Relaxed structures from a DFT study of the reaction CH3* + H* → CH4(g) (recombinative desorption) at two neighbouring rebonded atoms at a step's foot (Si-CH3 and Si-H) on otherwise clean Si(001)-2×1 with rebonded SB steps

They can include metastable forms and reference structures, such as a clean host or a free molecule. Learned potentials proposed many of the starting structures, and made any amorphous part.

A slab (CH68Si204), relaxed in r2SCAN+rVV10 with the first 128 atoms held:
273
Lattice="15.3748 0 0 0 30.7495 0 0 0 22.5" pbc="T T F"
H 1.922 0.789 6
H 5.766 0.789 6
H 9.609 0.789 6
H 13.453 0.789 6
H 1.922 3.055 6
H 5.766 3.055 6
H 9.609 3.055 6
H 13.453 3.055 6
H 1.922 4.633 6
H 5.766 4.633 6
H 9.609 4.633 6
H 13.453 4.633 6
H 1.922 6.899 6
H 5.766 6.899 6
H 9.609 6.899 6
H 13.453 6.899 6
H 1.922 8.476 6
H 5.766 8.476 6
H 9.609 8.476 6
H 13.453 8.476 6
H 1.922 10.742 6
H 5.766 10.742 6
H 9.609 10.742 6
H 13.453 10.742 6
H 1.922 12.32 6
H 5.766 12.32 6
H 9.609 12.32 6
H 13.453 12.32 6
H 1.922 14.586 6
H 5.766 14.586 6
H 9.609 14.586 6
H 13.453 14.586 6
H 1.922 16.164 6
H 5.766 16.164 6
H 9.609 16.164 6
H 13.453 16.164 6
H 1.922 18.43 6
H 5.766 18.43 6
H 9.609 18.43 6
H 13.453 18.43 6
H 1.922 20.007 6
H 5.766 20.007 6
H 9.609 20.007 6
H 13.453 20.007 6
H 1.922 22.273 6
H 5.766 22.273 6
H 9.609 22.273 6
H 13.453 22.273 6
H 1.922 23.851 6
H 5.766 23.851 6
H 9.609 23.851 6
H 13.453 23.851 6
H 1.922 26.117 6
H 5.766 26.117 6
H 9.609 26.117 6
H 13.453 26.117 6
H 1.922 27.695 6
H 5.766 27.695 6
H 9.609 27.695 6
H 13.453 27.695 6
H 1.922 29.961 6
H 5.766 29.961 6
H 9.609 29.961 6
H 13.453 29.961 6
Si 1.922 1.922 6.968
Si 5.766 1.922 6.968
Si 9.609 1.922 6.968
Si 13.453 1.922 6.968
Si 1.922 5.766 6.968
Si 5.766 5.766 6.968
Si 9.609 5.766 6.968
Si 13.453 5.766 6.968
Si 1.922 9.609 6.968
Si 5.766 9.609 6.968
Si 9.609 9.609 6.968
Si 13.453 9.609 6.968
Si 1.922 13.453 6.968
Si 5.766 13.453 6.968
Si 9.609 13.453 6.968
Si 13.453 13.453 6.968
Si 1.922 17.297 6.968
Si 5.766 17.297 6.968
Si 9.609 17.297 6.968
Si 13.453 17.297 6.968
Si 1.922 21.14 6.968
Si 5.766 21.14 6.968
Si 9.609 21.14 6.968
Si 13.453 21.14 6.968
Si 1.922 24.984 6.968
Si 5.766 24.984 6.968
Si 9.609 24.984 6.968
Si 13.453 24.984 6.968
Si 1.922 28.828 6.968
Si 5.766 28.828 6.968
Si 9.609 28.828 6.968
Si 13.453 28.828 6.968
Si 0 1.922 8.327
Si 3.844 1.922 8.327
Si 7.687 1.922 8.327
Si 11.531 1.922 8.327
Si 0 5.766 8.327
Si 3.844 5.766 8.327
Si 7.687 5.766 8.327
Si 11.531 5.766 8.327
Si 0 9.609 8.327
Si 3.844 9.609 8.327
Si 7.687 9.609 8.327
Si 11.531 9.609 8.327
Si 0 13.453 8.327
Si 3.844 13.453 8.327
Si 7.687 13.453 8.327
Si 11.531 13.453 8.327
Si 0 17.297 8.327
Si 3.844 17.297 8.327
Si 7.687 17.297 8.327
Si 11.531 17.297 8.327
Si 0 21.14 8.327
Si 3.844 21.14 8.327
Si 7.687 21.14 8.327
Si 11.531 21.14 8.327
Si 0 24.984 8.327
Si 3.844 24.984 8.327
Si 7.687 24.984 8.327
Si 11.531 24.984 8.327
Si 0 28.828 8.327
Si 3.844 28.828 8.327
Si 7.687 28.828 8.327
Si 11.531 28.828 8.327
Si 0.002 3.834 9.616
Si 7.687 3.833 9.615
Si 3.845 3.854 9.615
Si 11.53 3.853 9.615
Si 0.002 11.528 9.625
Si 3.864 11.514 9.621
Si 7.655 11.523 9.604
Si 11.53 11.525 9.614
Si 0.015 26.907 9.618
Si 3.893 26.923 9.619
Si 7.703 26.906 9.619
Si 11.581 26.922 9.618
Si 3.862 15.372 9.679
Si 7.665 15.372 9.677
Si 11.548 15.377 9.671
Si 15.348 15.377 9.672
Si 3.873 19.221 9.714
Si 7.661 19.219 9.71
Si 11.566 19.218 9.717
Si 15.341 19.216 9.713
Si 3.849 23.062 9.673
Si 7.645 23.065 9.668
Si 11.534 23.06 9.677
Si 15.337 23.062 9.671
Si 0.006 7.706 9.797
Si 3.849 7.711 9.784
Si 7.688 7.704 9.797
Si 11.53 7.709 9.779
Si -0.001 30.724 9.784
Si 3.841 30.737 9.793
Si 7.686 30.724 9.783
Si 11.529 30.736 9.792
Si 1.924 3.845 10.939
Si 5.766 3.845 10.941
Si 9.609 3.839 10.939
Si 13.453 3.843 10.938
Si 1.936 11.496 10.918
Si 9.582 11.459 10.863
Si 13.454 11.579 10.94
Si 1.956 26.946 10.887
Si 9.647 26.934 10.887
Si 5.765 11.547 10.954
Si 9.611 15.347 10.971
Si 1.913 15.356 10.967
Si 1.917 19.219 11.011
Si 9.611 19.214 11.013
Si 1.903 23.081 10.964
Si 9.58 23.073 10.961
Si 5.805 26.867 10.971
Si 13.492 26.865 10.97
Si 5.763 15.388 11.088
Si 13.446 15.425 11.078
Si 5.744 23.032 11.078
Si 13.433 23.023 11.081
Si 1.932 7.736 11.236
Si 9.623 7.729 11.229
Si 13.448 7.743 11.222
Si 5.762 7.764 11.233
Si 5.771 19.226 11.178
Si 13.457 19.214 11.195
Si 1.913 30.702 11.228
Si 5.769 30.688 11.227
Si 9.601 30.697 11.227
Si 13.456 30.686 11.226
Si 1.935 13.399 12.229
Si 9.603 13.356 12.177
Si 9.613 25.039 12.208
Si 1.928 25.05 12.204
Si 13.429 13.457 12.336
Si 1.906 17.268 12.313
Si 9.617 17.259 12.321
Si 1.902 21.171 12.313
Si 9.589 21.164 12.312
Si 5.759 13.418 12.361
Si 5.738 24.987 12.362
Si 13.426 24.983 12.355
Si 1.819 2.011 12.457
Si 5.869 2.002 12.455
Si 9.502 2.005 12.458
Si 13.557 2.001 12.454
Si 2.038 5.678 12.461
Si 5.663 5.692 12.45
Si 9.721 5.673 12.456
Si 13.349 5.682 12.457
Si 5.72 9.836 12.533
Si 9.62 9.802 12.504
Si 13.428 9.827 12.516
Si 5.764 17.257 12.536
Si 2.001 28.645 12.538
Si 9.693 28.638 12.536
Si 2.037 9.781 12.581
Si 13.449 17.255 12.584
Si 5.777 21.189 12.559
Si 13.462 21.18 12.563
Si 5.662 28.627 12.552
Si 13.349 28.623 12.552
Si 3.847 2.905 13.194
Si 11.531 2.897 13.192
Si 0.005 4.789 13.188
Si 7.687 4.786 13.184
Si 7.684 27.733 13.338
Si 15.37 27.732 13.346
Si 0.049 10.719 13.393
Si 3.823 12.913 13.624
Si 7.723 12.958 13.585
Si 11.463 13.102 13.581
Si 0.03 13.163 13.576
Si 0.039 25.279 13.572
Si 7.728 25.29 13.577
Si 3.804 25.509 13.615
Si 11.493 25.482 13.616
Si 7.695 10.467 13.737
Si 11.515 10.615 13.724
Si 0.108 17.104 13.834
Si 3.748 17.123 13.798
Si 11.417 17.121 13.847
Si 7.778 17.161 13.803
Si 0.107 21.337 13.838
Si 3.745 21.318 13.798
Si 11.423 21.256 13.79
Si 7.789 21.421 13.841
Si -0.002 2.562 13.898
Si 7.684 2.559 13.902
Si 3.856 5.135 13.909
Si 11.535 5.125 13.906
Si 3.871 10.427 13.967
Si 3.815 27.998 13.987
Si 11.503 27.981 13.985
Si 2.897 14.929 14.399
Si 8.644 14.982 14.427
Si 2.874 23.498 14.405
Si 10.583 23.463 14.417
Si 2.917 19.221 14.54
Si 8.564 19.287 14.539
Si 0.696 19.219 14.804
Si 10.784 19.212 14.841
Si 0.666 15.024 15.007
Si 10.864 15.022 14.951
Si 0.652 23.418 15.024
H 11.523 10.092 15.122
Si 8.354 23.457 15.067
H 7.697 8.754 15.524
C 7.701 9.846 15.513
H 6.813 10.194 16.044
H 8.586 10.193 16.049

A slab (CH68Si204), relaxed in r2SCAN+rVV10 with the first 128 atoms held:
273
Lattice="15.3748 0 0 0 30.7495 0 0 0 22.5" pbc="T T F"
H 1.922 0.789 6
H 5.766 0.789 6
H 9.609 0.789 6
H 13.453 0.789 6
H 1.922 3.055 6
H 5.766 3.055 6
H 9.609 3.055 6
H 13.453 3.055 6
H 1.922 4.633 6
H 5.766 4.633 6
H 9.609 4.633 6
H 13.453 4.633 6
H 1.922 6.899 6
H 5.766 6.899 6
H 9.609 6.899 6
H 13.453 6.899 6
H 1.922 8.476 6
H 5.766 8.476 6
H 9.609 8.476 6
H 13.453 8.476 6
H 1.922 10.742 6
H 5.766 10.742 6
H 9.609 10.742 6
H 13.453 10.742 6
H 1.922 12.32 6
H 5.766 12.32 6
H 9.609 12.32 6
H 13.453 12.32 6
H 1.922 14.586 6
H 5.766 14.586 6
H 9.609 14.586 6
H 13.453 14.586 6
H 1.922 16.164 6
H 5.766 16.164 6
H 9.609 16.164 6
H 13.453 16.164 6
H 1.922 18.43 6
H 5.766 18.43 6
H 9.609 18.43 6
H 13.453 18.43 6
H 1.922 20.007 6
H 5.766 20.007 6
H 9.609 20.007 6
H 13.453 20.007 6
H 1.922 22.273 6
H 5.766 22.273 6
H 9.609 22.273 6
H 13.453 22.273 6
H 1.922 23.851 6
H 5.766 23.851 6
H 9.609 23.851 6
H 13.453 23.851 6
H 1.922 26.117 6
H 5.766 26.117 6
H 9.609 26.117 6
H 13.453 26.117 6
H 1.922 27.695 6
H 5.766 27.695 6
H 9.609 27.695 6
H 13.453 27.695 6
H 1.922 29.961 6
H 5.766 29.961 6
H 9.609 29.961 6
H 13.453 29.961 6
Si 1.922 1.922 6.968
Si 5.766 1.922 6.968
Si 9.609 1.922 6.968
Si 13.453 1.922 6.968
Si 1.922 5.766 6.968
Si 5.766 5.766 6.968
Si 9.609 5.766 6.968
Si 13.453 5.766 6.968
Si 1.922 9.609 6.968
Si 5.766 9.609 6.968
Si 9.609 9.609 6.968
Si 13.453 9.609 6.968
Si 1.922 13.453 6.968
Si 5.766 13.453 6.968
Si 9.609 13.453 6.968
Si 13.453 13.453 6.968
Si 1.922 17.297 6.968
Si 5.766 17.297 6.968
Si 9.609 17.297 6.968
Si 13.453 17.297 6.968
Si 1.922 21.14 6.968
Si 5.766 21.14 6.968
Si 9.609 21.14 6.968
Si 13.453 21.14 6.968
Si 1.922 24.984 6.968
Si 5.766 24.984 6.968
Si 9.609 24.984 6.968
Si 13.453 24.984 6.968
Si 1.922 28.828 6.968
Si 5.766 28.828 6.968
Si 9.609 28.828 6.968
Si 13.453 28.828 6.968
Si 0 1.922 8.327
Si 3.844 1.922 8.327
Si 7.687 1.922 8.327
Si 11.531 1.922 8.327
Si 0 5.766 8.327
Si 3.844 5.766 8.327
Si 7.687 5.766 8.327
Si 11.531 5.766 8.327
Si 0 9.609 8.327
Si 3.844 9.609 8.327
Si 7.687 9.609 8.327
Si 11.531 9.609 8.327
Si 0 13.453 8.327
Si 3.844 13.453 8.327
Si 7.687 13.453 8.327
Si 11.531 13.453 8.327
Si 0 17.297 8.327
Si 3.844 17.297 8.327
Si 7.687 17.297 8.327
Si 11.531 17.297 8.327
Si 0 21.14 8.327
Si 3.844 21.14 8.327
Si 7.687 21.14 8.327
Si 11.531 21.14 8.327
Si 0 24.984 8.327
Si 3.844 24.984 8.327
Si 7.687 24.984 8.327
Si 11.531 24.984 8.327
Si 0 28.828 8.327
Si 3.844 28.828 8.327
Si 7.687 28.828 8.327
Si 11.531 28.828 8.327
Si 3.844 3.834 9.616
Si 11.532 3.833 9.616
Si 0 3.854 9.615
Si 7.689 3.853 9.614
Si 3.843 11.528 9.625
Si 7.687 11.525 9.612
Si 11.561 11.522 9.605
Si 15.355 11.514 9.622
Si 3.83 26.907 9.617
Si 7.638 26.922 9.617
Si 11.516 26.906 9.618
Si 15.326 26.923 9.618
Si 3.871 15.377 9.673
Si 7.67 15.377 9.672
Si 11.552 15.372 9.677
Si 15.356 15.372 9.679
Si 3.878 19.217 9.713
Si 7.654 19.218 9.717
Si 11.557 19.219 9.71
Si 15.345 19.221 9.715
Si 3.881 23.062 9.672
Si 7.684 23.06 9.677
Si 11.573 23.065 9.667
Si 15.369 23.062 9.674
Si 3.838 7.705 9.796
Si 7.688 7.71 9.779
Si 11.53 7.704 9.797
Si 15.37 7.711 9.784
Si 0.002 30.737 9.793
Si 3.845 30.724 9.784
Si 7.689 30.737 9.792
Si 11.532 30.724 9.784
Si 1.922 3.844 10.938
Si 5.768 3.844 10.939
Si 9.609 3.84 10.939
Si 13.454 3.845 10.941
Si 1.91 11.497 10.919
Si 9.631 11.46 10.861
Si 5.766 11.58 10.94
Si 1.888 26.945 10.885
Si 9.573 26.936 10.885
Si 13.453 11.545 10.954
Si 9.607 15.346 10.971
Si 1.931 15.356 10.967
Si 1.927 19.22 11.011
Si 9.607 19.214 11.014
Si 1.941 23.081 10.964
Si 9.638 23.074 10.96
Si 5.726 26.865 10.97
Si 13.413 26.867 10.97
Si 5.773 15.425 11.08
Si 13.453 15.388 11.087
Si 5.785 23.023 11.081
Si 13.473 23.031 11.078
Si 1.913 7.736 11.234
Si 5.77 7.744 11.221
Si 9.596 7.729 11.228
Si 13.456 7.761 11.233
Si 5.763 19.216 11.194
Si 13.446 19.226 11.177
Si 1.932 30.703 11.227
Si 5.763 30.688 11.227
Si 9.617 30.7 11.227
Si 13.449 30.688 11.227
Si 1.907 13.4 12.231
Si 9.611 13.355 12.176
Si 9.607 25.041 12.207
Si 1.915 25.05 12.205
Si 5.795 13.457 12.338
Si 1.936 17.267 12.312
Si 9.601 17.257 12.322
Si 1.941 21.171 12.313
Si 9.63 21.166 12.309
Si 13.46 13.417 12.359
Si 5.792 24.982 12.355
Si 13.478 24.987 12.36
Si 2.028 2.011 12.456
Si 5.663 2.004 12.456
Si 9.715 2.007 12.459
Si 13.35 2.002 12.456
Si 1.809 5.677 12.458
Si 5.873 5.684 12.457
Si 9.498 5.674 12.456
Si 13.557 5.691 12.452
Si 5.801 9.829 12.516
Si 9.58 9.803 12.502
Si 13.508 9.833 12.535
Si 13.452 17.257 12.536
Si 1.842 28.645 12.536
Si 9.525 28.639 12.534
Si 1.806 9.78 12.581
Si 5.769 17.257 12.584
Si 5.757 21.181 12.564
Si 13.439 21.188 12.558
Si 5.869 28.624 12.55
Si 13.556 28.628 12.551
Si 7.688 2.903 13.196
Si 15.373 2.903 13.192
Si 3.842 4.793 13.188
Si 11.532 4.791 13.188
Si 3.848 27.733 13.344
Si 11.534 27.733 13.337
Si 3.798 10.714 13.388
Si 0.02 12.916 13.626
Si 11.492 12.971 13.58
Si 7.755 13.083 13.584
Si 3.816 13.158 13.572
Si 3.805 25.28 13.571
Si 11.491 25.291 13.577
Si 0.037 25.507 13.613
Si 7.726 25.48 13.614
Si 11.519 10.49 13.693
Si 7.702 10.593 13.768
Si 0.094 17.127 13.797
Si 3.735 17.114 13.833
Si 7.8 17.123 13.848
Si 11.439 17.164 13.807
Si 0.097 21.318 13.795
Si 3.736 21.334 13.838
Si 7.798 21.256 13.79
Si 11.429 21.42 13.84
Si 3.846 2.566 13.899
Si 11.534 2.563 13.898
Si 7.685 5.133 13.913
Si 15.368 5.131 13.905
Si 15.348 10.427 13.971
Si 0.029 27.997 13.982
Si 7.716 27.979 13.978
Si 0.937 14.936 14.402
Si 10.575 14.989 14.439
Si 0.964 23.496 14.407
Si 8.636 23.462 14.418
Si 0.927 19.223 14.543
Si 10.654 19.288 14.546
Si 3.147 19.222 14.817
Si 8.433 19.212 14.845
Si 8.353 15.018 14.933
Si 3.171 15.027 14.986
Si 3.188 23.416 15.02
H 11.498 10.031 15.114
Si 10.866 23.457 15.065
H 7.691 8.849 15.538
C 7.707 9.941 15.533
H 6.835 10.304 16.08
H 8.604 10.274 16.059

A slab (H64Si204), relaxed in r2SCAN+rVV10 with the first 128 atoms held:
268
Lattice="15.3748 0 0 0 30.7495 0 0 0 22.5" pbc="T T F"
H 1.922 0.789 6
H 5.766 0.789 6
H 9.609 0.789 6
H 13.453 0.789 6
H 1.922 3.055 6
H 5.766 3.055 6
H 9.609 3.055 6
H 13.453 3.055 6
H 1.922 4.633 6
H 5.766 4.633 6
H 9.609 4.633 6
H 13.453 4.633 6
H 1.922 6.899 6
H 5.766 6.899 6
H 9.609 6.899 6
H 13.453 6.899 6
H 1.922 8.476 6
H 5.766 8.476 6
H 9.609 8.476 6
H 13.453 8.476 6
H 1.922 10.742 6
H 5.766 10.742 6
H 9.609 10.742 6
H 13.453 10.742 6
H 1.922 12.32 6
H 5.766 12.32 6
H 9.609 12.32 6
H 13.453 12.32 6
H 1.922 14.586 6
H 5.766 14.586 6
H 9.609 14.586 6
H 13.453 14.586 6
H 1.922 16.164 6
H 5.766 16.164 6
H 9.609 16.164 6
H 13.453 16.164 6
H 1.922 18.43 6
H 5.766 18.43 6
H 9.609 18.43 6
H 13.453 18.43 6
H 1.922 20.007 6
H 5.766 20.007 6
H 9.609 20.007 6
H 13.453 20.007 6
H 1.922 22.273 6
H 5.766 22.273 6
H 9.609 22.273 6
H 13.453 22.273 6
H 1.922 23.851 6
H 5.766 23.851 6
H 9.609 23.851 6
H 13.453 23.851 6
H 1.922 26.117 6
H 5.766 26.117 6
H 9.609 26.117 6
H 13.453 26.117 6
H 1.922 27.695 6
H 5.766 27.695 6
H 9.609 27.695 6
H 13.453 27.695 6
H 1.922 29.961 6
H 5.766 29.961 6
H 9.609 29.961 6
H 13.453 29.961 6
Si 1.922 1.922 6.968
Si 5.766 1.922 6.968
Si 9.609 1.922 6.968
Si 13.453 1.922 6.968
Si 1.922 5.766 6.968
Si 5.766 5.766 6.968
Si 9.609 5.766 6.968
Si 13.453 5.766 6.968
Si 1.922 9.609 6.968
Si 5.766 9.609 6.968
Si 9.609 9.609 6.968
Si 13.453 9.609 6.968
Si 1.922 13.453 6.968
Si 5.766 13.453 6.968
Si 9.609 13.453 6.968
Si 13.453 13.453 6.968
Si 1.922 17.297 6.968
Si 5.766 17.297 6.968
Si 9.609 17.297 6.968
Si 13.453 17.297 6.968
Si 1.922 21.14 6.968
Si 5.766 21.14 6.968
Si 9.609 21.14 6.968
Si 13.453 21.14 6.968
Si 1.922 24.984 6.968
Si 5.766 24.984 6.968
Si 9.609 24.984 6.968
Si 13.453 24.984 6.968
Si 1.922 28.828 6.968
Si 5.766 28.828 6.968
Si 9.609 28.828 6.968
Si 13.453 28.828 6.968
Si 0 1.922 8.327
Si 3.844 1.922 8.327
Si 7.687 1.922 8.327
Si 11.531 1.922 8.327
Si 0 5.766 8.327
Si 3.844 5.766 8.327
Si 7.687 5.766 8.327
Si 11.531 5.766 8.327
Si 0 9.609 8.327
Si 3.844 9.609 8.327
Si 7.687 9.609 8.327
Si 11.531 9.609 8.327
Si 0 13.453 8.327
Si 3.844 13.453 8.327
Si 7.687 13.453 8.327
Si 11.531 13.453 8.327
Si 0 17.297 8.327
Si 3.844 17.297 8.327
Si 7.687 17.297 8.327
Si 11.531 17.297 8.327
Si 0 21.14 8.327
Si 3.844 21.14 8.327
Si 7.687 21.14 8.327
Si 11.531 21.14 8.327
Si 0 24.984 8.327
Si 3.844 24.984 8.327
Si 7.687 24.984 8.327
Si 11.531 24.984 8.327
Si 0 28.828 8.327
Si 3.844 28.828 8.327
Si 7.687 28.828 8.327
Si 11.531 28.828 8.327
Si 3.843 3.834 9.615
Si 11.531 3.833 9.615
Si 0 3.854 9.615
Si 7.688 3.854 9.615
Si 0.015 11.53 9.618
Si 3.893 11.514 9.618
Si 7.703 11.53 9.618
Si 11.581 11.514 9.619
Si 3.829 26.907 9.618
Si 7.639 26.922 9.618
Si 11.516 26.907 9.618
Si 15.326 26.922 9.619
Si 3.847 15.377 9.676
Si 7.649 15.373 9.669
Si 11.534 15.377 9.676
Si 15.337 15.373 9.67
Si 3.875 19.217 9.713
Si 7.657 19.22 9.712
Si 11.563 19.216 9.713
Si 15.344 19.22 9.713
Si 3.881 23.064 9.67
Si 7.684 23.06 9.676
Si 11.569 23.064 9.669
Si 15.371 23.06 9.676
Si 3.841 7.7 9.792
Si 7.686 7.713 9.783
Si 11.528 7.7 9.792
Si 15.373 7.713 9.783
Si 0.002 30.737 9.792
Si 3.845 30.724 9.784
Si 7.69 30.737 9.792
Si 11.533 30.724 9.784
Si 1.921 3.844 10.938
Si 5.765 3.843 10.938
Si 9.609 3.844 10.939
Si 13.453 3.844 10.938
Si 1.957 11.493 10.887
Si 9.645 11.494 10.887
Si 1.887 26.945 10.888
Si 9.574 26.944 10.887
Si 5.806 11.569 10.969
Si 13.493 11.569 10.973
Si 1.898 15.358 10.966
Si 9.584 15.36 10.965
Si 1.922 19.218 11.01
Si 9.609 19.218 11.009
Si 1.945 23.079 10.966
Si 9.633 23.077 10.966
Si 5.726 26.867 10.97
Si 13.413 26.868 10.97
Si 5.746 15.409 11.078
Si 13.434 15.407 11.079
Si 5.785 23.028 11.079
Si 13.472 23.028 11.078
Si 1.913 7.734 11.226
Si 5.769 7.749 11.225
Si 9.6 7.735 11.227
Si 13.456 7.749 11.226
Si 5.766 19.219 11.185
Si 13.453 19.217 11.187
Si 1.93 30.703 11.227
Si 5.763 30.688 11.226
Si 9.618 30.703 11.227
Si 13.45 30.688 11.226
Si 1.931 13.389 12.206
Si 9.615 13.391 12.205
Si 1.913 25.048 12.205
Si 9.603 25.047 12.205
Si 1.908 17.271 12.316
Si 9.593 17.272 12.315
Si 1.936 21.166 12.316
Si 9.624 21.165 12.316
Si 5.741 13.45 12.355
Si 13.426 13.451 12.362
Si 5.793 24.986 12.358
Si 13.48 24.986 12.358
Si 2.028 2.011 12.457
Si 5.663 2.003 12.454
Si 9.717 2.01 12.457
Si 13.351 2.003 12.454
Si 1.812 5.678 12.457
Si 5.866 5.685 12.453
Si 9.501 5.679 12.456
Si 13.556 5.685 12.453
Si 2.007 9.791 12.535
Si 9.691 9.792 12.536
Si 1.838 28.646 12.537
Si 9.526 28.645 12.537
Si 5.664 9.809 12.551
Si 13.35 9.808 12.553
Si 13.465 17.249 12.56
Si 5.78 17.254 12.558
Si 5.753 21.184 12.559
Si 13.439 21.184 12.558
Si 5.869 28.627 12.552
Si 13.557 28.627 12.552
Si 0 2.905 13.191
Si 7.687 2.901 13.191
Si 3.842 4.787 13.19
Si 11.53 4.787 13.19
Si -0.001 10.699 13.339
Si 7.685 10.703 13.341
Si 3.846 27.737 13.34
Si 11.534 27.735 13.34
Si 3.808 12.94 13.613
Si 11.49 12.94 13.617
Si 0.043 13.146 13.573
Si 7.728 13.152 13.573
Si 3.803 25.287 13.571
Si 11.491 25.286 13.573
Si 0.037 25.501 13.615
Si 7.727 25.497 13.615
Si 0.106 17.052 13.84
Si 7.793 17.054 13.839
Si 11.431 17.148 13.792
Si 3.748 17.161 13.791
Si 0.096 21.288 13.792
Si 7.786 21.282 13.793
Si 3.737 21.375 13.838
Si 11.425 21.381 13.839
Si 3.847 2.558 13.901
Si 11.535 2.559 13.901
Si 7.682 5.13 13.898
Si 15.37 5.134 13.905
Si 3.817 10.445 13.985
Si 11.502 10.446 13.983
Si 0.027 27.995 13.99
Si 7.715 27.992 13.987
Si 2.908 14.963 14.414
Si 10.564 14.955 14.409
Si 0.948 23.481 14.41
Si 8.642 23.478 14.41
Si 0.815 19.183 14.632
Si 10.725 19.251 14.648
Si 8.494 19.182 14.653
Si 3.045 19.253 14.677
Si 0.679 14.996 15.026
Si 3.176 23.436 15.027
Si 10.87 23.438 15.04
Si 8.338 14.998 15.051
